Relaxed crystal structures

EuLuCuSe3 (Cmcm), relaxed in r2SCAN+rVV10:
{"group": "Cmcm", "cell": {"a": 3.998, "b": 13.232, "c": 10.323}, "sites": [["Eu", "4c", 0, 0.2475, 0.25], ["Lu", "4a", 0, 0, 0], ["Cu", "4c", 0, 0.5284, 0.25], ["Se", "4c", 0, 0.9202, 0.25], ["Se", "8f", 0, 0.3597, 0.5633]]}

YbLuCuSe3 (Cmcm), relaxed in r2SCAN+rVV10:
{"group": "Cmcm", "cell": {"a": 3.915, "b": 12.944, "c": 10.3}, "sites": [["Yb", "4c", 0, 0.2419, 0.25], ["Lu", "4a", 0, 0, 0], ["Cu", "4c", 0, 0.525, 0.25], ["Se", "4c", 0, 0.9111, 0.25], ["Se", "8f", 0, 0.3564, 0.5684]]}

GdLuCu2Se4 (Pc), relaxed in r2SCAN+rVV10:
{"group": "Pc", "cell": {"a": 6.557, "b": 7.231, "c": 6.992, "beta": 96.18}, "sites": [["Gd", "2a", 0.304, 0.7953, 0.2], ["Lu", "2a", 0.6958, 0.7078, 0.8007], ["Cu", "2a", 0.0803, 0.4095, 0.0455], ["Cu", "2a", 0.9268, 0.0989, 0.9517], ["Se", "2a", 0.0926, 0.1417, 0.2845], ["Se", "2a", 0.8974, 0.3671, 0.7194], ["Se", "2a", 0.5772, 0.0231, 0.9985], ["Se", "2a", 0.4349, 0.4728, 0.0047]]}

Yb2LuCuSe4 (Cmc21), relaxed in r2SCAN+rVV10:
{"group": "Cmc2_1", "cell": {"a": 3.97, "b": 13.168, "c": 13.914}, "sites": [["Yb", "4a", 0, 0.118, 0.24], ["Lu", "4a", 0, 0.3762, 0.0743], ["Yb", "4a", 0, 0.3568, 0.4437], ["Cu", "4a", 0, 0.8484, 0.2654], ["Se", "4a", 0, 0.4554, 0.2615], ["Se", "4a", 0, 0.7362, 0.1275], ["Se", "4a", 0, 0.7096, 0.3848], ["Se", "4a", 0, 1.0134, 0.0286]]}

Cu2ThSe3 (Cmc21), relaxed in r2SCAN+rVV10:
{"group": "Cmc2_1", "cell": {"a": 4.066, "b": 13.471, "c": 9.062}, "sites": [["Th", "4a", 0, 0.2596, 0.25], ["Cu", "4a", 0, 0.4868, 0.1346], ["Cu", "4a", 0, 0.9482, -0.0389], ["Se", "4a", 0, 0.9296, 0.2616], ["Se", "4a", 0, 0.3436, 0.5652], ["Se", "4a", 0, 0.348, 0.9404]]}

Cu2ThSe3 (C2/m), relaxed in r2SCAN+rVV10:
{"group": "C2/m", "cell": {"a": 13.718, "b": 4.074, "c": 9.038, "beta": 93.33}, "sites": [["Th", "4i", 0.2653, 0, 0.7444], ["Cu", "4i", 0.9221, 0, 0.0528], ["Cu", "4i", 0.4847, 0, 0.6406], ["Se", "4i", 0.9331, 0, 0.7686], ["Se", "4i", 0.3368, 0, 0.0681], ["Se", "4i", 0.3496, 0, 0.4385]]}

GdLuCu2Se4 (P2/m), relaxed in r2SCAN+rVV10:
{"group": "P2/m", "cell": {"a": 7.034, "b": 4.035, "c": 6.381, "beta": 88.54}, "sites": [["Gd", "1a", 0, 0, 0], ["Lu", "1e", 0.5, 0.5, 0], ["Se", "2m", 0.3311, 0, 0.2478], ["Se", "2n", 0.8219, 0.5, 0.2576], ["Cu", "2m", 0.6574, 0, 0.3699]]}

GdLuCu2Se4 (P21/m), relaxed in r2SCAN+rVV10:
{"group": "P2_1/m", "cell": {"a": 13.824, "b": 4.06, "c": 6.498, "beta": 89.67}, "sites": [["Gd", "2e", 0.1338, 0.25, -0.0086], ["Lu", "2e", 0.6288, 0.25, 0.5129], ["Se", "2e", 0.0433, 0.75, 0.2528], ["Se", "2e", 0.2979, 0.25, 0.2577], ["Se", "2e", 0.5454, 0.75, 0.2573], ["Se", "2e", 0.7895, 0.25, 0.2541], ["Cu", "2e", 0.0452, 0.75, 0.6329], ["Cu", "2e", 0.5401, 0.75, 0.8793]]}
